Relaxed structures: amorphous SiO2/HfO2 with an oxide layer of 50% Ca and 50% Li

Each slab has the added oxide between SiO2 below and HfO2 above. Learned potentials melted, quenched and relaxed it. DFT then relaxed only its middle, for up to 12 steps.

A slab (Ca4Hf24Li4O102Si24), relaxed in r2SCAN:
158
Lattice="10.5 0 0 0 10.5 0 0 0 28" pbc="T T F"
O 3.771 7.743 5.303
O 9.585 5.311 5.407
O 9.465 2.635 5.53
O 9.933 0.17 5.581
O 1.26 6.575 5.58
O 5.697 9.625 5.584
O 1.648 9.165 5.681
O 7.476 1.032 5.944
Si 2.315 7.725 5.999
O 9.752 8.157 5.96
Si 10.224 6.617 6.145
O 6.062 6.858 6.074
Si 5.131 8.196 6.09
Si 9.016 1.282 6.297
O 4.958 1.707 6.28
Si 9.757 3.975 6.335
Si 0.182 9.459 6.297
Si 6.038 0.501 6.407
O 5.662 4.224 6.649
O 0.708 3.971 7.052
Si 4.71 3.021 7.218
O 3.136 3.356 7.246
Si 5.891 5.716 7.248
O 8.655 4.036 7.523
O 2.402 7.455 7.609
O 9.818 6.382 7.716
O 4.741 8.423 7.661
O 9.345 1.273 7.918
O 0.458 9.829 7.873
O 6.136 0.165 7.966
Si 1.774 3.389 8.117
O 4.539 5.926 8.14
O 7.151 5.95 8.237
Si 8.667 5.42 8.357
Si 3.788 7.325 8.416
O 1.317 1.88 8.548
Si 0.189 0.711 8.707
O 5.104 2.772 8.763
O 2.118 4.113 9.497
Si 5.905 10.498 9.562
O 4.361 10.075 9.819
O 9.136 5.512 9.918
O 3.54 7.596 9.987
O 10.364 0.41 10.242
O 6.843 9.363 10.253
O 6.227 1.349 10.412
Si 5.112 2.555 10.358
O 1.87 9.658 10.402
Li 2.092 1.375 10.498
O 10.443 7.946 10.539
Si 3.363 9.125 10.667
Si 10.158 6.389 10.855
O 3.757 2.048 11.024
O 5.597 3.968 11.046
O 1.072 5.662 11.041
Si 1.73 4.143 11.104
Si 0.252 9.477 11.146
O 0.969 2.808 11.547
Li 2.911 6.606 11.716
Si 7.53 9.151 11.707
O 9.028 9.64 11.754
O 7.283 7.549 11.993
O 2.917 4.477 12.159
O 3.718 8.882 12.204
O 9.546 6.238 12.361
Ca 9.81 1.415 12.482
Si 5.534 4.766 12.453
O 0.748 9.874 12.632
Li 5.289 7.992 12.704
O 7.141 5.11 12.774
O 4.738 6.158 12.754
Si 8.046 6.469 12.931
O 6.696 9.735 13
O 7.565 1.695 13.081
Ca 3.305 2.272 13.169
O 5.051 3.813 13.702
O 2.1 6.819 13.795
Si 7.051 0.497 13.992
Ca 2.336 9.154 13.978
Hf 3.216 5.313 14.121
Li 0.205 6.687 14.145
O 9.653 2.805 14.323
Ca 7.381 3.483 14.413
O 8.314 6.846 14.431
O 1.79 3.826 14.526
O 2.33 0.873 14.621
O 5.687 0.867 14.828
Si 0.242 3.752 14.976
O 8.222 0.216 15.123
O 10.197 5.204 15.406
O 4.095 5.462 15.959
O 10.398 7.861 16.24
O 7.103 5.13 16.277
O 4.215 8.034 16.266
Hf 2.072 1.497 16.391
O 3.795 2.687 16.406
O 0.408 2.92 16.42
Hf 8.868 6.54 16.401
O 7.266 2.365 16.538
O 7.163 7.751 16.525
Hf 9.106 1.213 16.628
Hf 5.307 1.356 16.742
Hf 5.506 6.485 16.771
O 0.504 0.237 16.863
O 3.447 0.258 17.148
Hf 0.136 8.957 17.84
O 5.769 10.244 17.823
Hf 7.256 3.88 17.949
Hf 3.656 4.048 17.93
O 9.084 5.074 17.911
Hf 3.868 8.995 17.917
O 8.786 10.261 17.856
Hf 0.35 4.066 18.125
O 1.966 5.154 18.063
Hf 7.28 8.988 18.063
O 5.45 5.074 18.232
O 1.991 8.309 18.346
O 9.039 2.533 18.397
O 1.998 2.58 18.428
O 5.524 2.553 18.429
O 9.005 7.739 18.444
O 5.488 7.732 18.504
O 0.25 3.711 20.099
O 3.756 3.71 20.093
O 7.254 3.711 20.096
O 0.255 8.962 20.109
O 3.757 8.963 20.109
O 7.258 8.965 20.11
O 0.254 1.184 20.296
O 3.755 1.183 20.295
O 7.255 1.183 20.303
O 0.256 6.436 20.297
O 3.756 6.436 20.292
O 7.255 6.438 20.297
Hf 2.005 2.3 20.579
Hf 5.505 2.299 20.581
Hf 9.004 2.301 20.585
Hf 2.006 7.553 20.59
Hf 5.505 7.554 20.589
Hf 9.006 7.554 20.591
Hf 0.255 4.964 21.683
Hf 3.755 4.963 21.677
Hf 7.253 4.963 21.681
Hf 0.255 10.218 21.692
Hf 3.754 10.217 21.692
Hf 7.255 10.216 21.696
O 2.006 3.671 22.048
O 5.504 3.669 22.05
O 2.005 0.867 22.113
O 5.502 0.864 22.117
O 9.006 0.866 22.117
O 9.001 3.671 22.056
O 2.007 6.112 22.11
O 5.503 6.11 22.11
O 9.005 6.111 22.111
O 2.005 8.924 22.063
O 5.506 8.921 22.065
O 9.008 8.923 22.066

A slab (Ca4Hf24Li4O102Si24), relaxed in r2SCAN:
158
Lattice="10.5 0 0 0 10.5 0 0 0 28" pbc="T T F"
O 0.125 0.099 5.219
O 0.422 7.996 5.277
O 2.744 9.601 5.426
O 8.546 9.056 5.523
O 8.246 1.367 5.644
Si 1.164 9.407 5.685
O 7.656 3.997 5.828
O 8.871 6.288 5.787
Si 9.131 0.048 5.926
Si 9.46 7.758 6.007
O 4.395 0.877 6.376
O 6.388 6.367 6.363
O 4.925 8.612 6.441
Si 7.792 2.586 6.633
Si 7.702 5.45 6.562
Si 3.871 9.848 6.611
O 3.899 6.18 7.083
Si 5.206 7.167 7.124
O 3.931 3.467 7.187
O 6.352 2.299 7.287
O 1.158 9.436 7.297
Si 4.771 2.083 7.419
O 9.624 7.905 7.642
O 9.299 10.493 7.556
O 8.867 2.793 7.844
Si 3.706 4.853 8.019
Si 10.282 9.322 8.103
O 7.91 5.144 8.168
O 3.472 9.816 8.199
O 2.251 5.004 8.718
O 5.641 7.363 8.689
O 4.45 1.598 8.932
Li 1.955 6.875 8.892
Si 8.786 3.986 8.955
O 10.348 4.446 9.074
O 4.865 5.011 9.19
Si 4.054 0.12 9.505
O 10.429 9.284 9.699
Si 4.914 6.533 9.944
Si 1.114 4.417 10.108
O 3.428 7.369 10.082
O 5.28 9.819 10.224
O 2.182 3.152 10.345
O 0.486 1.197 10.406
O 8.161 3.822 10.429
O 2.952 0.504 10.617
O 1.487 5.856 10.87
Si 10.273 10.352 10.923
Si 1.896 1.699 10.994
O 5.971 7.226 11.03
Li 4.745 3.811 11.122
O 8.759 0.282 11.247
Si 2.87 6.547 11.45
Si 5.719 8.794 11.415
O 0.049 4.027 11.536
O 4.197 5.601 11.458
Si 8.942 4.138 11.872
O 7.133 9.085 12.155
O 0.476 9.731 12.25
Li 5.871 5.745 12.421
O 1.887 1.777 12.58
O 8.643 5.544 12.602
O 4.579 8.893 12.56
Si 7.867 10.483 12.57
O 5.887 3.758 12.689
O 6.727 1.105 12.799
O 2.39 7.244 12.771
O 8.461 2.965 12.901
Ca 0.589 5.809 13.158
Li 2.421 9.051 13.178
Si 6.909 2.683 13.337
O 2.364 4.274 13.666
O 10.032 7.752 13.719
Si 10.344 9.313 13.75
O 8.871 10.103 13.801
Si 2.253 2.687 13.876
O 5.469 6.854 14.043
Ca 7.95 7.263 14.045
Si 4.913 8.369 14.138
O 3.8 2.171 14.26
Ca 4.54 4.454 14.67
O 6 9.475 14.674
O 3.584 9.123 14.819
O 0.949 9.697 14.837
O 6.617 2.596 14.912
Hf 4.499 0.504 15.095
O 1.301 2.244 15.083
O 3.01 0.628 16.583
O 5.574 0.848 16.64
O 8.332 7.392 16.573
O 3.063 4.254 16.722
O 5.69 4.379 16.687
O 0.561 7.517 16.688
Hf 1.828 9.175 16.659
O 8.234 0.915 16.777
O 0.54 4.316 16.812
O 3.025 7.503 16.823
O 5.722 7.498 16.792
Ca 6.98 9.423 16.837
O 8.217 4.242 16.851
Hf 6.991 2.532 16.979
Hf 1.742 2.646 16.962
Hf 1.687 5.935 17.302
Hf 6.908 5.951 17.285
O 0.23 9.725 17.789
O 0.203 2.256 18.172
Hf 9.578 7.707 18.16
Hf 4.306 0.645 18.347
Hf 9.407 0.66 18.333
Hf 4.401 4.191 18.339
Hf 9.594 4.177 18.306
Hf 4.423 7.727 18.32
O 5.519 2.466 18.461
O 5.419 9.498 18.506
O 2.89 9.438 18.635
O 2.963 2.442 18.697
O 0.22 5.982 18.667
O 8.228 2.512 18.795
O 2.984 5.868 18.822
O 5.516 5.91 18.757
O 8.254 5.988 18.798
O 8.356 9.362 18.761
O 4.126 0.686 20.431
O 9.378 0.687 20.442
O 4.126 4.193 20.436
O 9.377 4.19 20.443
O 4.125 7.686 20.433
O 9.378 7.684 20.442
O 1.599 0.686 20.628
O 6.851 0.687 20.632
O 1.596 4.19 20.623
O 6.851 4.188 20.633
O 1.596 7.683 20.629
O 6.85 7.687 20.635
Hf 2.715 2.439 20.91
Hf 7.968 2.437 20.923
Hf 2.716 5.937 20.915
Hf 7.968 5.939 20.926
Hf 2.714 9.435 20.912
Hf 7.966 9.437 20.925
Hf 0.133 0.685 22.023
Hf 5.376 0.686 22.017
Hf 0.134 4.186 22.024
Hf 5.38 4.187 22.02
Hf 0.131 7.684 22.027
Hf 5.375 7.687 22.021
O 1.281 2.439 22.44
O 4.083 2.438 22.385
O 6.524 2.437 22.444
O 9.338 2.437 22.397
O 1.28 5.932 22.447
O 4.082 5.946 22.394
O 6.524 5.935 22.448
O 9.335 5.943 22.403
O 1.281 9.434 22.446
O 4.083 9.438 22.386
O 6.525 9.438 22.448
O 9.339 9.438 22.396

A slab (Ca4Hf24Li4O102Si24), relaxed in r2SCAN:
158
Lattice="10.5 0 0 0 10.5 0 0 0 28" pbc="T T F"
O 7.008 1.477 5.273
O 7.602 4.289 5.306
O 7.91 9.407 5.359
O 3.692 1.853 5.474
O 8.846 6.849 5.532
O 3.615 4.779 5.574
O 2.352 7.379 5.649
O 5.194 10.15 5.678
O 0.074 8.82 5.882
Si 6.789 10.482 5.918
Si 7.038 2.917 6.043
O 2.514 9.981 5.976
Si 9.007 8.393 6.085
Si 3.836 0.393 6.227
Si 3.943 3.288 6.228
Si 7.943 5.652 6.179
Si 2.973 6.073 6.396
Si 1.629 8.667 6.37
O 6.534 6.389 6.491
O 5.534 3.272 6.584
O 1.665 5.462 7.148
O 8.116 2.613 7.209
O 4.109 6.675 7.402
O 2.869 3.189 7.458
O 8.678 5.124 7.543
O 6.96 10.434 7.539
O 8.649 8.45 7.683
O 3.984 0.674 7.833
O 0.127 3.354 7.761
Si 5.672 6.67 7.822
Si 1.584 4.051 7.926
O 1.655 8.47 7.996
Si 9.042 3.619 8.057
O 6.181 8.06 8.518
Si 7.398 9.168 8.459
O 5.913 5.393 8.79
Li 5.378 3.297 8.999
Si 3.46 0.489 9.353
O 1.906 0.006 9.537
O 1.986 4.131 9.518
O 8.708 3.416 9.6
Si 1.43 8.909 9.553
O 3.729 2.017 9.881
O 7.704 9.74 9.903
O 4.399 9.807 9.945
O 10.468 8.527 10.143
Si 5.46 5.643 10.425
Si 3.092 3.417 10.497
O 4.458 4.347 10.512
O 4.768 7.081 10.533
O 2.493 8.111 10.458
Si 4.006 8.488 10.861
Si 9.061 2.865 11.102
O 8.25 1.466 11.275
O 0.124 2.593 11.274
O 6.717 5.572 11.372
Si 7.841 10.399 11.388
Si 9.895 8.161 11.672
O 9.006 6.782 11.752
O 2.553 3.096 11.934
O 8.581 4.019 12.121
O 8.989 9.489 12.098
O 6.476 10.313 12.185
O 4.251 8.97 12.347
Si 8.031 5.568 12.382
Si 1.117 2.637 12.604
O 0.648 8.275 12.639
Si 5.268 9.93 13.232
O 1.104 1.215 13.354
Li 0.044 10.214 13.512
O 0.768 3.699 13.722
O 4.619 0.713 13.867
O 7.704 5.632 13.928
Li 7.902 3.044 14.104
Si 1.023 7.889 14.258
O 5.8 8.892 14.344
O 0.566 6.379 14.427
O 2.624 7.99 14.392
O 5.986 3.165 14.455
O 4.413 5.665 14.468
O 9.304 1.994 14.978
Ca 2.235 4.933 15.02
O 0.246 9.101 14.996
Hf 4.419 7.493 15.068
Hf 0.875 2.081 15.34
O 2.819 2.665 15.314
Hf 4.709 1.906 15.526
Hf 6.11 4.781 15.588
Ca 9.434 5.613 15.657
Ca 7.492 9.074 15.92
O 6.067 6.851 16.178
O 0.36 3.812 16.381
O 7.799 4.043 16.426
O 6.529 1.341 16.562
O 8.964 7.621 16.572
O 8.931 0.009 16.829
O 1.123 0.675 16.765
Hf 8.42 1.932 16.762
O 4.744 3.861 16.781
O 4.014 0.513 16.887
O 3.725 7.405 16.936
Hf 0.095 9.298 17.144
O 0.931 7.401 17.157
O 6.929 8.681 18.092
O 1.979 5.202 18.202
Hf 5.494 7.284 18.19
Hf 2.66 0.646 18.295
O 1.908 2.584 18.444
Hf 0.356 3.924 18.361
Hf 2.382 7.381 18.416
Ca 5.902 0.205 18.482
O 9.356 2.53 18.529
Hf 3.568 3.893 18.468
Hf 8.527 7.312 18.471
O 1.759 9.359 18.48
O 6.959 6.016 18.571
Li 7.846 4.381 18.745
O 9.643 5.53 18.874
O 4.338 2.037 18.996
O 4.28 5.751 18.994
O 4.376 8.945 18.983
O 9.648 8.922 18.957
O 2.957 0.379 20.593
O 8.206 0.362 20.593
O 2.957 3.873 20.586
O 8.207 3.863 20.587
O 2.956 7.381 20.59
O 8.206 7.365 20.591
O 0.236 0.372 20.788
O 5.486 0.37 20.786
O 0.236 3.87 20.788
O 5.486 3.87 20.782
O 0.234 7.375 20.79
O 5.486 7.373 20.784
Hf 4.37 2.121 21.072
Hf 9.622 2.119 21.074
Hf 4.374 5.622 21.068
Hf 9.624 5.619 21.073
Hf 4.369 9.122 21.075
Hf 9.62 9.122 21.077
Hf 1.706 0.375 22.18
Hf 6.955 0.365 22.177
Hf 1.711 3.873 22.175
Hf 6.959 3.865 22.172
Hf 1.708 7.375 22.177
Hf 6.957 7.366 22.175
O 3.004 2.128 22.548
O 8.251 2.114 22.545
O 3.007 5.625 22.541
O 8.256 5.609 22.546
O 0.561 2.124 22.605
O 5.81 2.118 22.599
O 0.566 5.624 22.599
O 5.813 5.619 22.596
O 0.559 9.127 22.606
O 3.002 9.126 22.55
O 5.809 9.118 22.603
O 8.251 9.11 22.551

A slab (Ca4Hf24Li4O102Si24), relaxed in r2SCAN:
158
Lattice="10.5 0 0 0 10.5 0 0 0 28" pbc="T T F"
O 0.666 5.363 5.136
O 9.705 2.914 5.218
O 2.442 7.147 5.506
O 10.183 0.298 5.645
O 4.953 0.424 5.577
O 7.594 1.298 5.656
O 0.193 8.203 5.742
O 2.316 9.972 5.743
Si 9.18 1.547 5.995
Si 10.303 4.247 5.952
O 4.221 5.457 5.984
Si 0.956 6.766 5.959
O 5.508 2.968 6.112
O 6.653 5.391 6.25
O 4.506 8.368 6.204
Si 0.749 9.684 6.208
Si 6.073 1.426 6.259
Si 3.874 9.891 6.279
O 9.153 5.271 6.41
Si 3.725 6.947 6.442
Si 5.353 4.503 6.629
O 0.578 3.699 7.273
Si 7.882 5.614 7.255
O 9.308 1.839 7.593
O 0.909 6.389 7.559
O 6.154 0.969 7.824
O 0.769 9.697 7.841
O 3.804 10.355 7.843
O 7.91 7.113 7.905
O 3.369 6.848 8.038
O 5.13 4.514 8.25
Si 10.492 2.656 8.368
O 7.689 4.542 8.476
O 1.204 1.643 8.746
Si 2.011 6.292 8.744
Si 4.909 0.551 8.793
Si 1.172 0.016 9.212
O 4.342 1.973 9.401
Si 6.354 4.704 9.375
Si 7.942 7.24 9.579
O 1.632 7.618 9.611
O 9.871 3.281 9.701
O 2.002 5.07 9.772
O 5.407 10.01 9.851
O 6.692 6.203 10.011
O 9.533 7.036 9.954
Ca 3.843 8.505 10.077
O 0.003 9.652 10.104
O 2.48 10.283 10.083
Si 0.245 8.066 10.382
O 7.674 8.603 10.434
Li 7.047 10.381 10.429
O 6.096 3.607 10.519
Si 4.714 2.745 10.786
Si 10.011 3.078 11.332
O 3.677 3.9 11.289
Si 2.165 4.456 11.316
O 9.764 1.465 11.623
O 1.157 3.234 11.556
Li 2.881 0.658 11.666
O 4.758 1.615 11.905
O 3.525 7.372 11.938
O 0.669 7.686 11.885
O 9.126 4.054 12.16
Si 7.793 8.72 12.165
O 6.695 9.923 12.345
O 1.913 5.525 12.532
O 9.171 9.528 12.535
Li 8.519 5.682 12.58
Si 2.067 7.177 12.553
O 1.162 10.389 12.696
Si 10.077 0.347 12.763
O 7.66 7.29 12.767
O 3.623 10.092 13.322
Li 4.504 6.031 13.412
Hf 5.422 0.414 13.469
Si 2.133 9.723 13.855
O 2.006 8.07 13.959
O 9.853 1.021 14.228
O 5.803 2.266 14.301
O 4.149 4.942 14.904
O 1.814 0.02 15.188
Ca 7.904 1.948 15.218
O 2.491 2.781 15.206
O 6.253 10.283 15.165
Hf 4.442 3.123 15.452
Hf 0.745 1.908 15.586
O 9.684 3.304 15.595
Ca 2.202 5.042 16.382
O 4.515 1.189 16.858
O 8.047 0.655 17.124
Hf 6.058 10.096 17.116
O 0.424 0.788 17.218
Ca 2.604 9.884 17.199
O 0.976 3.247 17.312
O 7.488 3.244 17.269
O 4.971 3.776 17.336
O 4.586 8.718 17.26
Hf 9.554 4.206 17.387
O 0.673 8.647 17.356
O 7.753 8.639 17.363
O 0.136 5.844 17.556
Hf 9.516 9.775 17.785
O 7.917 5.407 18.043
O 2.735 6.367 18.035
Si 6.407 4.438 18.059
O 5.732 5.953 18.501
Hf 4.306 2.073 18.741
Hf 1 7.282 18.713
O 2.69 0.851 18.826
Hf 7.613 7.287 18.829
Hf 4.283 7.42 18.778
O 6.057 0.819 18.872
Hf 7.842 1.795 18.864
Hf 1.026 1.96 18.894
O 9.556 3.199 19.181
O 9.487 0.549 19.295
O 9.507 8.199 19.264
O 2.604 8.509 19.348
O 2.656 3.268 19.354
O 6.251 3.411 19.375
O 6.079 8.44 19.381
O 0.841 2.057 20.978
O 4.344 2.054 20.973
O 7.842 2.058 20.973
O 0.849 7.308 20.96
O 4.344 7.306 20.971
O 7.843 7.308 20.964
O 0.849 4.582 21.162
O 4.346 4.582 21.163
O 7.846 4.586 21.161
O 0.847 9.837 21.157
O 4.348 9.833 21.169
O 7.845 9.836 21.164
Hf 2.596 8.719 21.449
Hf 9.596 8.723 21.443
Hf 2.597 3.467 21.457
Hf 6.096 3.468 21.452
Hf 9.595 3.47 21.457
Hf 6.097 8.72 21.454
Hf 0.849 6.059 22.546
Hf 7.847 6.058 22.549
Hf 0.845 0.802 22.558
Hf 4.347 0.805 22.558
Hf 7.846 0.807 22.557
Hf 4.348 6.053 22.553
O 2.596 2.099 22.933
O 6.094 2.099 22.927
O 9.589 2.103 22.934
O 6.099 7.348 22.926
O 2.591 7.351 22.924
O 9.597 7.354 22.913
O 2.599 4.909 22.978
O 6.097 4.907 22.977
O 9.598 4.913 22.976
O 2.592 10.156 22.977
O 6.099 10.157 22.985
O 9.598 10.159 22.974

A slab (Ca4Hf24Li4O102Si24), relaxed in r2SCAN:
158
Lattice="10.5 0 0 0 10.5 0 0 0 28" pbc="T T F"
O 8.241 4.316 5.205
O 5.349 4.508 5.338
O 0.232 5.026 5.324
O 10.277 2.437 5.727
O 2.716 5.594 5.738
O 0.695 7.567 5.795
Si 9.689 3.949 5.911
Si 6.854 4.629 6.02
O 0.072 10.287 5.973
Si 1.188 6.043 6.142
O 8.18 1.117 6.167
O 2.595 9.152 6.154
Si 3.985 4.705 6.263
O 5.634 1.477 6.387
Si 9.772 1.103 6.525
O 3.477 3.138 6.502
O 6.851 6.189 6.53
Si 0.996 9.025 6.461
O 5.046 8.304 6.966
Si 7.044 1.832 7.082
Si 4.295 1.884 7.199
O 6.988 3.467 7.171
Si 3.743 9.258 7.303
O 3.729 0.395 7.516
O 9.613 4.097 7.538
O 4.532 5.652 7.514
Si 5.669 6.847 7.469
O 0.929 5.877 7.753
O 0.747 9.041 8.072
O 9.845 1.242 8.176
O 7.288 1.22 8.578
O 4.702 2.615 8.584
Si 10.188 5.199 8.576
O 3.22 8.6 8.696
Si 0.43 0.071 8.92
O 8.946 6.193 8.861
O 6.398 7.083 8.894
O 1.71 1.093 9.171
Ca 2.646 4.713 9.338
Si 5.922 1.719 9.458
Si 7.602 6.49 9.829
O 0.397 4.623 9.871
O 5.273 0.364 9.981
O 3.659 6.333 10.117
Si 3.35 7.866 10.159
O 0.024 10.001 10.399
O 7.129 5.085 10.537
O 6.337 2.675 10.617
Si 2.019 1.646 10.713
O 1.914 8.15 10.825
O 3.008 3.016 10.918
O 7.797 7.589 10.987
O 4.408 8.702 11.076
O 2.976 0.457 11.29
Si 4.463 10.286 11.254
O 0.649 2.047 11.365
Si 0.712 8.927 11.478
Si 6.49 3.984 11.555
O 10.151 7.833 11.85
Ca 9.885 4.153 11.873
O 4.978 4.32 12.112
Si 3.575 3.548 12.416
Si 8.674 7.429 12.395
O 5.212 0.189 12.627
O 7.476 3.422 12.694
O 8.779 5.862 12.729
O 1.104 9.731 12.847
Ca 10.096 1.032 12.99
O 2.449 4.437 13.173
O 3.825 2.274 13.357
O 8.296 8.238 13.726
O 0.149 3.18 13.763
Si 4.423 0.862 13.887
Si 1.31 4.104 14.386
Si 1.662 9.987 14.428
O 3.266 10.356 14.353
O 8.517 1.34 14.47
Hf 7.105 2.626 14.606
O 0.797 0.709 14.917
O 0.575 5.486 14.851
Ca 8.492 6.185 14.93
O 5.576 1.273 14.96
Li 1.958 6.803 15.046
O 6.752 4.568 15.177
Li 8.451 9.959 15.248
Li 10.118 2.134 15.3
O 1.48 8.626 15.279
O 1.952 3.649 15.805
O 7.366 2.541 16.64
O 7.165 6.682 16.824
O 7.146 9.905 16.802
O 9.999 3.098 16.886
O 4.669 6.515 16.888
O 9.802 6.513 16.873
O 9.854 9.791 16.855
O 4.809 3.016 16.993
Hf 5.946 4.835 17.004
O 1.883 6.527 16.954
O 4.629 9.945 17.004
Hf 0.661 4.797 17.052
Hf 0.545 8.188 17.133
Hf 5.941 1.135 17.239
Li 0.523 1.144 17.302
Hf 5.95 8.262 17.369
O 2.279 1.276 18.029
Hf 8.645 2.873 18.354
Hf 3.378 2.962 18.401
O 2.145 4.547 18.438
O 7.41 4.641 18.365
Hf 3.314 6.437 18.39
O 2.073 8.578 18.353
Hf 8.585 9.999 18.423
Hf 8.499 6.463 18.459
Hf 3.301 10.117 18.483
O 7.345 1.176 18.688
O 7.347 8.256 18.79
O 9.864 1.196 18.884
O 4.69 1.25 18.922
O 4.64 4.812 18.861
O 9.907 4.796 18.862
O 4.601 8.17 18.91
O 9.895 8.166 18.897
O 3.495 2.985 20.545
O 8.745 2.979 20.546
O 3.494 6.48 20.545
O 8.744 6.483 20.545
O 3.493 9.979 20.544
O 8.743 9.981 20.546
O 0.775 2.98 20.741
O 6.023 2.98 20.743
O 0.772 6.476 20.742
O 6.023 6.482 20.74
O 0.77 9.979 20.742
O 6.024 9.981 20.742
Hf 4.911 1.23 21.026
Hf 10.159 1.23 21.028
Hf 4.909 4.731 21.028
Hf 10.159 4.728 21.028
Hf 4.909 8.232 21.027
Hf 10.158 8.227 21.027
Hf 2.247 2.979 22.131
Hf 7.497 2.98 22.132
Hf 2.247 6.477 22.131
Hf 7.495 6.481 22.13
Hf 2.245 9.978 22.129
Hf 7.497 9.98 22.133
O 3.543 1.232 22.497
O 8.794 1.233 22.503
O 3.543 4.733 22.504
O 8.791 4.731 22.5
O 3.544 8.23 22.502
O 8.794 8.23 22.504
O 1.102 1.23 22.554
O 6.351 1.23 22.557
O 1.1 4.728 22.558
O 6.35 4.732 22.555
O 1.102 8.228 22.552
O 6.352 8.233 22.554

A slab (Ca4Hf24Li4O102Si24), relaxed in r2SCAN:
158
Lattice="10.5 0 0 0 10.5 0 0 0 28" pbc="T T F"
O 6.974 1.133 5.162
O 4.211 0.313 5.343
O 1.548 0.157 5.387
O 9.504 0.503 5.352
O 8.792 3.213 5.352
Si 8.408 1.641 5.751
O 10.424 8.464 5.88
Si 5.689 0.572 6.013
O 9.564 5.928 6
Si 0.152 10.073 6.046
Si 2.854 0.858 6.059
O 3.076 2.492 6.134
Si 8.686 4.574 6.297
O 7.142 5.053 6.279
O 6.045 9.573 6.507
Si 9.586 7.378 6.777
O 4.683 4.481 6.896
O 8.088 7.968 6.877
O 5.433 1.809 7.05
Si 4.251 2.934 7.195
Si 5.97 5.375 7.343
O 8.391 1.663 7.386
O 5.741 6.997 7.422
Si 6.633 8.383 7.42
O 2.651 0.529 7.669
O 0.504 2.255 7.724
O 0.215 10.229 7.681
O 9.149 4.119 7.791
Si 9.465 2.589 8.188
Si 1.196 0.878 8.303
O 10.138 7.206 8.311
O 3.826 2.789 8.735
O 6.43 4.784 8.778
O 6.766 9.087 8.862
Li 3.282 10.208 9.515
O 1.782 1.454 9.749
O 9.383 1.991 9.694
Si 9.742 6.977 9.844
O 1.677 9.46 9.818
O 8.234 6.397 9.916
Si 2.819 2.679 9.98
O 1.963 4.005 10.231
Si 7.09 5.278 10.185
Si 6.509 9.722 10.34
O 0.385 6.024 10.45
O 5.222 0.277 10.485
O 7.854 0.028 10.661
O 9.856 8.344 10.682
Si 9.092 0.996 10.949
O 7.734 3.979 10.868
Si 0.677 9.276 11.019
O 5.946 5.933 11.131
O 3.792 2.419 11.232
Si 0.955 4.745 11.244
O 6.16 8.557 11.382
O 10.397 0.18 11.475
O 10.2 3.867 11.7
Si 4.777 1.249 11.806
Si 8.659 3.554 12.14
O 8.77 1.912 12.237
Si 5.831 7.186 12.204
O 1.377 8.656 12.37
O 1.832 5.332 12.484
O 5.985 1.89 12.612
O 3.818 0.34 12.736
Li 4.086 5.195 12.669
O 4.37 7.127 12.839
Li 3.437 8.838 12.863
O 9.504 6.185 13.037
Hf 0.823 6.927 13.254
O 6.954 7.028 13.343
O 7.929 4 13.493
Ca 10.322 1.13 14.09
Si 8.361 6.731 14.065
O 4.755 4.173 14.16
Si 3.544 0.366 14.426
Hf 6.159 2.852 14.404
O 0.258 3.342 14.377
O 9.074 8.201 14.416
O 2.112 1.073 14.727
O 3.721 9.311 14.682
O 4.766 1.358 15.046
Ca 2.518 3.85 15.01
O 1.536 6.736 14.954
O 8.09 2.182 15.196
Hf 9.272 3.939 15.399
O 8.235 5.818 15.369
Ca 3.971 7.215 15.398
Si 8.932 8.832 15.931
O 9.317 10.41 15.882
O 7.481 8.454 16.563
O 10.403 5.066 16.706
O 2.896 5.376 16.724
O 6.353 2.998 16.754
O 10.055 8.018 16.848
O 3.153 2.856 16.93
O 9.862 2.597 16.987
O 2.701 8.009 16.953
Ca 1.448 1.358 17.155
Hf 8.131 1.4 17.207
Hf 4.757 1.609 17.228
Hf 1.315 6.531 17.173
Li 8.436 6.553 17.326
O 3.491 0.18 17.493
O 6.341 0.342 17.493
O 8.271 4.978 18.324
Hf 10.168 3.973 18.539
Hf 3.12 4.183 18.484
Hf 2.944 9.097 18.517
Hf 6.788 9.069 18.461
O 1.154 10.233 18.524
O 8.584 10.349 18.462
Hf 6.551 4.045 18.597
O 4.912 5.126 18.578
Hf 10.11 9.074 18.667
O 1.331 5.205 18.774
O 4.916 8.366 18.836
O 4.837 2.54 19.013
O 8.144 2.486 18.955
O 1.277 2.684 18.998
O 1.24 7.732 19.011
O 8.309 7.819 19.044
O 3.054 3.764 20.662
O 6.565 3.761 20.665
O 10.062 3.763 20.665
O 3.058 9.011 20.657
O 6.566 9.011 20.659
O 10.061 9.012 20.658
O 3.056 1.234 20.857
O 6.562 1.234 20.855
O 10.059 1.235 20.86
O 3.06 6.483 20.858
O 6.558 6.482 20.854
O 10.057 6.482 20.858
Hf 4.809 2.348 21.141
Hf 1.308 2.35 21.149
Hf 8.31 2.352 21.147
Hf 1.308 7.597 21.14
Hf 4.81 7.598 21.142
Hf 8.309 7.599 21.14
Hf 3.057 5.012 22.249
Hf 6.559 5.014 22.248
Hf 3.058 10.259 22.244
Hf 6.561 10.263 22.244
Hf 10.058 10.259 22.245
Hf 10.058 5.012 22.251
O 1.31 3.716 22.625
O 4.806 3.717 22.613
O 8.314 3.717 22.624
O 1.311 8.963 22.614
O 4.81 8.966 22.613
O 8.312 8.966 22.615
O 1.308 0.905 22.675
O 4.809 0.907 22.667
O 8.308 0.909 22.674
O 1.307 6.159 22.672
O 4.81 6.159 22.675
O 8.305 6.161 22.672
